Relaxed surfaces of Y2Rh5MnB2 (P4/mbm)

Miller indices refer to the conventional cell with roughly a = 9.5 Å, c = 3.1 Å. A slab's termination, or an adsorbate's site, needn't be the most stable one. Unless it was free, the lattice is the bulk crystal's, which may come from another functional.

A (100) slab (16 B, 8 Mn, 40 Rh and 16 Y atoms), relaxed in r2SCAN with the first 44 atoms held:
80
Lattice="3.1549 0 0 0 19.0576 0 0 0 33.8439" pbc="T T F"
B 0 5.919 11.901
B 0 15.448 11.901
Y 0 3.071 12.414
Y 0 12.6 12.414
Rh 1.577 0.651 12.853
Rh 1.577 10.18 12.853
Rh 1.577 5.413 13.378
Rh 1.577 14.942 13.378
Y 0 7.833 13.817
Y 0 17.362 13.817
B 0 1.152 14.331
B 0 10.681 14.331
Rh 1.577 2.63 14.833
Rh 1.577 12.158 14.833
Mn 0 4.748 15.498
Rh 1.577 9.512 15.498
Mn 0 14.276 15.498
Rh 1.577 19.041 15.498
Rh 1.577 6.866 16.163
Rh 1.577 16.395 16.163
B 0 8.344 16.665
B 0 17.872 16.665
Y 0 1.662 17.179
Y 0 11.191 17.179
Rh 1.577 4.082 17.618
Rh 1.577 13.611 17.618
Rh 1.577 8.844 18.144
Rh 1.577 18.373 18.144
Y 0 6.424 18.582
Y 0 15.953 18.582
B 0 3.576 19.095
B 0 13.105 19.095
Rh 1.577 2.099 19.599
Rh 1.577 11.627 19.599
Rh 1.577 4.742 20.262
Mn 0 9.507 20.262
Rh 1.577 14.271 20.262
Mn 0 19.035 20.262
Rh 1.577 7.386 20.926
Rh 1.577 16.915 20.926
B 0 5.908 21.43
B 0 15.437 21.43
Y 0 3.06 21.943
Y 0 12.589 21.943
Y 0 1.412 7.865
Y 0 10.941 7.865
Rh 1.577 3.894 8.143
Rh 1.577 13.423 8.143
Rh 1.577 8.867 8.829
Rh 1.577 18.396 8.829
Y 0 6.475 8.966
Y 0 16.004 8.966
B 0 3.57 9.53
B 0 13.099 9.53
Rh 1.577 2.075 10.177
Rh 1.577 11.604 10.177
Rh 1.577 4.769 10.699
Rh 1.577 14.298 10.699
Mn 0 9.482 10.793
Mn 0 19.01 10.793
Rh 1.577 7.372 11.395
Rh 1.577 16.901 11.395
Rh 1.577 0.657 22.398
Rh 1.577 10.186 22.398
Rh 1.577 5.421 22.913
Rh 1.577 14.95 22.913
Y 0 7.931 23.253
Y 0 17.46 23.253
B 0 1.214 23.984
B 0 10.743 23.984
Rh 1.577 2.657 24.288
Rh 1.577 12.185 24.288
Mn 0 4.73 25.01
Mn 0 14.259 25.01
Rh 1.577 0.05 25.12
Rh 1.577 9.579 25.12
Rh 1.577 6.911 25.536
Rh 1.577 16.44 25.536
B 0 8.189 25.795
B 0 17.718 25.795

A (110) slab (8 B, 4 Mn, 20 Rh and 8 Y atoms, net moment 0.4 μB), relaxed in r2SCAN:
40
Lattice="3.1549 0 0 0 13.4836 0 0 0 28.7679" pbc="T T F"
Mn 0 13.36 7.814
Y 0 3.49 8.683
Rh 1.577 11.436 8.756
Rh 1.577 8.613 8.877
B 0 9.957 9.156
Rh 1.577 1.077 9.544
Rh 1.577 5.8 9.643
Rh 1.577 3.395 10.945
B 0 5.075 10.938
B 0 1.745 10.979
Y 0 12.465 11.017
Y 0 7.757 11.142
Rh 1.577 10.1 11.097
Rh 1.577 1.052 12.358
Rh 1.577 5.689 12.45
B 0 10.144 12.666
Y 0 3.394 13.36
Rh 1.577 8.735 13.45
Rh 1.577 11.538 13.385
Mn 0 0.017 14.354
Mn 0 6.758 14.414
Rh 1.577 1.993 15.318
Rh 1.577 4.796 15.383
Y 0 10.136 15.408
B 0 3.402 16.102
Rh 1.577 12.431 16.318
Rh 1.577 7.793 16.41
Y 0 1.015 17.626
Rh 1.577 3.358 17.671
Y 0 5.723 17.751
B 0 8.487 17.789
Rh 1.577 10.137 17.823
B 0 11.817 17.83
Rh 1.577 12.542 19.125
Rh 1.577 7.819 19.224
B 0 3.215 19.612
Rh 1.577 1.871 19.891
Rh 1.577 4.694 20.012
Y 0 10.232 20.085
Mn 0 6.618 20.954

A (310) slab (16 B, 8 Mn, 40 Rh and 16 Y atoms, net moment 0.5 μB), relaxed in r2SCAN with the first 32 atoms held:
80
Lattice="3.1549 0 0 0 30.1433 0 0 0 27.7919" pbc="T T F"
B 0 23.338 11.843
Rh 1.577 24.899 11.832
B 0 0.76 11.904
Mn 0 12.049 11.874
Mn 0 27.121 11.874
Rh 1.577 29.342 11.915
Y 0 3.624 12.317
Y 0 8.59 12.493
B 0 18.046 12.642
Rh 1.577 6.059 12.666
Rh 1.577 22.391 13.085
Rh 1.577 13.848 13.174
Rh 1.577 1.497 13.38
Rh 1.577 16.569 13.38
Rh 1.577 19.29 13.585
Rh 1.577 10.747 13.674
B 0 15.091 14.117
Rh 1.577 27.079 14.093
Y 0 24.548 14.267
Y 0 29.514 14.442
Rh 1.577 3.796 14.844
B 0 2.234 14.856
Mn 0 6.017 14.886
Rh 1.577 8.239 14.927
B 0 9.8 14.916
Mn 0 21.089 14.886
Y 0 12.664 15.33
Y 0 17.63 15.505
Rh 1.577 15.099 15.678
B 0 27.087 15.654
Rh 1.577 1.288 16.097
Rh 1.577 22.888 16.186
Rh 1.577 22.751 7.773
Rh 1.577 8.978 8.124
Y 0 6.53 8.283
Y 0 11.383 8.394
B 0 21.788 8.794
Mn 0 18.069 8.893
Mn 0 2.996 8.99
B 0 14.365 8.995
Rh 1.577 15.769 8.952
Rh 1.577 20.28 9.021
Y 0 24.812 9.268
Y 0 29.488 9.531
B 0 9.009 9.617
Rh 1.577 13.221 9.827
Rh 1.577 27.201 9.82
Rh 1.577 4.819 10.12
Rh 1.577 7.511 10.365
Rh 1.577 22.657 10.377
Rh 1.577 1.633 10.626
Rh 1.577 10.273 10.55
B 0 6.068 11.116
Rh 1.577 18.038 11.079
Y 0 15.493 11.318
Y 0 20.504 11.426
Rh 1.577 10.541 16.358
Rh 1.577 25.627 16.397
Rh 1.577 28.324 16.632
Rh 1.577 19.813 16.655
Rh 1.577 5.987 17.109
Y 0 3.58 17.225
B 0 24.102 17.167
Y 0 8.445 17.443
Rh 1.577 12.846 17.786
Rh 1.577 17.262 17.804
Mn 0 15.056 17.863
Mn 0 30.122 17.889
B 0 18.841 18.008
B 0 11.369 18.071
Y 0 21.627 18.339
Y 0 26.62 18.468
Rh 1.577 24.18 18.632
B 0 6.062 18.766
Rh 1.577 10.331 18.999
Rh 1.577 1.903 19.06
Rh 1.577 19.491 19.307
Rh 1.577 4.561 19.532
Rh 1.577 7.275 19.485
B 0 3.049 19.721
